Relaxed structures: P63/mmc BaAgP(0001) on P63/mmc MoTe2(0001)

4 cells of BaAgP(0001) on 7 of MoTe2(0001), with [2-1-10] along [5-4-10]; the film is strained by +4.6% and +4.6% in the plane and −3.4% along its normal. The learned potential PET-MAD placed the film on the substrate, for up to three pairs of terminations. DFT then relaxed up to 6 Å on each side of the interface, with the rest of the substrate held and the rest of the film rigid, and the same atoms of each slab alone.

The interface (20 Ag, 20 Ba, 28 Mo, 20 P and 56 Te atoms), relaxed in r2SCAN+rVV10:
144
Lattice="-1.7729 9.2123 0 -7.0916 -6.1415 0 0 0 64" pbc="T T F"
Te -7.097 -2.047 7.774
Te -3.551 -2.047 7.774
Te -5.324 1.024 7.774
Te -1.778 1.024 7.774
Te -7.097 4.094 7.774
Te -3.551 4.094 7.774
Te -1.778 7.165 7.774
Mo -7.099 -4.094 9.564
Mo -5.326 -1.023 9.564
Mo -1.78 -1.023 9.564
Mo -7.099 2.048 9.564
Mo -3.553 2.048 9.564
Mo -5.326 5.119 9.564
Mo -1.78 5.119 9.564
Te -7.098 -2.047 11.358
Te -3.552 -2.047 11.358
Te -5.325 1.023 11.358
Te -1.779 1.023 11.358
Te -7.098 4.094 11.358
Te -3.552 4.094 11.358
Te -1.779 7.165 11.358
Te -7.092 -4.094 14.836
Te -5.319 -1.024 14.836
Te -1.773 -1.024 14.836
Te -7.092 2.047 14.836
Te -3.546 2.047 14.836
Te -5.319 5.118 14.836
Te -1.773 5.118 14.836
Mo -7.092 -2.047 16.631
Mo -3.546 -2.047 16.631
Mo -5.319 1.024 16.631
Mo -1.773 1.024 16.631
Mo -7.092 4.094 16.631
Mo -3.546 4.094 16.631
Mo -1.773 7.165 16.631
Te -7.092 -4.094 18.426
Te -5.319 -1.024 18.426
Te -1.773 -1.024 18.426
Te -7.092 2.047 18.426
Te -3.546 2.047 18.426
Te -5.319 5.118 18.426
Te -1.773 5.118 18.426
Te -7.092 -2.047 21.955
Te -3.546 -2.047 21.955
Te -5.319 1.024 21.955
Te -1.773 1.024 21.955
Te -7.092 4.094 21.955
Te -3.546 4.094 21.955
Te -1.773 7.165 21.955
Mo -7.092 -4.094 23.751
Mo -5.319 -1.024 23.751
Mo -1.773 -1.024 23.751
Mo -7.092 2.047 23.751
Mo -3.546 2.047 23.751
Mo -5.319 5.118 23.751
Mo -1.773 5.118 23.751
Te -7.092 -2.047 25.546
Te -3.546 -2.047 25.546
Te -5.319 1.024 25.546
Te -1.773 1.024 25.546
Te -7.092 4.094 25.546
Te -3.546 4.094 25.546
Te -1.773 7.165 25.546
Te -7.075 -4.083 29.026
Te -5.328 -1.021 29.033
Te -1.777 -1.041 29.027
Te -7.083 2.046 29.04
Te -3.54 2.057 29.036
Te -5.317 5.114 29.009
Te -1.767 5.12 29.016
Mo -3.57 -2.079 30.819
Mo -7.109 -2.037 30.836
Mo -5.308 1.015 30.832
Mo -1.748 1.022 30.804
Mo -7.071 4.109 30.825
Mo -3.543 4.133 30.823
Mo -1.769 7.137 30.822
Te -7.083 -4.091 32.61
Te -5.321 -1.041 32.622
Te -1.803 -1.045 32.559
Te -7.092 2.054 32.599
Te -3.501 2.072 32.571
Te -5.314 5.116 32.645
Te -1.777 5.125 32.649
Ba -0.381 -0.213 35.617
Ba -5.032 1.193 35.614
Ag -5.129 -2.034 36.855
Ag -3.97 6.236 36.903
Ag -2.056 2.357 37.132
P -3.077 -0.676 37.258
Ag -6.537 3.688 37.363
P -4.005 3.86 37.434
P -6.669 -3.799 37.499
P -7.437 1.256 37.528
Ba -1.219 4.757 39.191
Ba -0.48 -0.083 39.506
Ba -4.805 1.423 39.498
Ba -3.972 -3.192 39.641
Ag -6.624 -3.669 41.662
P -5.738 -1.11 41.662
Ag -3.078 -0.598 41.662
Ag -7.51 0.937 41.662
P -2.192 1.961 41.662
P -6.624 3.496 41.662
Ag -3.965 4.008 41.662
P -3.078 6.567 41.662
Ba -3.965 -3.157 43.804
Ba -0.419 -0.087 43.804
Ba -4.851 1.449 43.804
Ba -1.305 4.519 43.804
P -6.624 -3.669 45.946
Ag -5.738 -1.11 45.946
P -3.078 -0.598 45.946
P -7.51 0.937 45.946
Ag -2.192 1.961 45.946
Ag -6.624 3.496 45.946
P -3.965 4.008 45.946
Ag -3.078 6.567 45.946
Ba -3.965 -3.157 48.088
Ba -0.419 -0.087 48.088
Ba -4.851 1.449 48.088
Ba -1.305 4.519 48.088
Ag -6.624 -3.669 50.23
P -5.738 -1.11 50.23
Ag -3.078 -0.598 50.23
Ag -7.51 0.937 50.23
P -2.192 1.961 50.23
P -6.624 3.496 50.23
Ag -3.965 4.008 50.23
P -3.078 6.567 50.23
Ba -3.974 -3.194 52.335
Ba -1.314 4.483 52.335
Ba -0.404 -0.042 52.409
Ba -4.836 1.493 52.409
P -3.104 -0.681 54.349
P -7.536 0.855 54.349
Ag -5.682 -0.959 54.432
Ag -3.023 6.718 54.432
P -6.611 -3.646 54.635
P -3.952 4.031 54.635
Ag -2.28 1.724 54.709
Ag -6.712 3.26 54.709
Ba -3.951 -3.129 56.245
Ba -1.292 4.548 56.245

The strained slab of P63/mmc BaAgP(0001) alone (20 Ag, 20 Ba and 20 P atoms), relaxed in r2SCAN+rVV10:
60
Lattice="-1.7729 9.2123 0 -7.0916 -6.1415 0 0 0 34.56" pbc="T T F"
Ba -4.954 1.498 6.956
Ba -0.61 -0.242 7.112
Ag -2.559 5.742 8.316
Ag -5.949 -1.312 8.56
P -7.533 0.875 8.599
Ag -6.595 3.895 8.644
P -3.26 -0.374 8.666
Ag -2.198 2.104 8.764
P -4.064 3.894 8.842
P -6.739 -3.729 8.857
Ba -3.853 -3.012 10.72
Ba -0.416 -0.098 10.928
Ba -4.915 1.455 10.905
Ba -1.261 4.481 10.959
Ag -6.626 -3.666 13.03
P -5.739 -1.107 13.03
Ag -3.08 -0.595 13.03
Ag -7.512 0.94 13.03
P -2.193 1.964 13.03
P -6.626 3.499 13.03
Ag -3.966 4.011 13.03
P -3.08 6.57 13.03
Ba -3.966 -3.154 15.172
Ba -0.421 -0.083 15.172
Ba -4.853 1.452 15.172
Ba -1.307 4.523 15.172
P -6.626 -3.666 17.314
Ag -5.739 -1.107 17.314
P -3.08 -0.595 17.314
P -7.512 0.94 17.314
Ag -2.193 1.964 17.314
Ag -6.626 3.499 17.314
P -3.966 4.011 17.314
Ag -3.08 6.57 17.314
Ba -3.966 -3.154 19.456
Ba -0.421 -0.083 19.456
Ba -4.853 1.452 19.456
Ba -1.307 4.523 19.456
Ag -6.626 -3.666 21.598
P -5.739 -1.107 21.598
Ag -3.08 -0.595 21.598
Ag -7.512 0.94 21.598
P -2.193 1.964 21.598
P -6.626 3.499 21.598
Ag -3.966 4.011 21.598
P -3.08 6.57 21.598
Ba -3.975 -3.19 23.703
Ba -1.316 4.486 23.703
Ba -0.406 -0.039 23.777
Ba -4.838 1.497 23.777
P -3.106 -0.677 25.717
P -7.538 0.858 25.717
Ag -5.684 -0.955 25.8
Ag -3.025 6.722 25.8
P -6.613 -3.642 26.003
P -3.954 4.035 26.003
Ag -2.281 1.728 26.078
Ag -6.714 3.263 26.078
Ba -3.953 -3.125 27.613
Ba -1.294 4.552 27.613
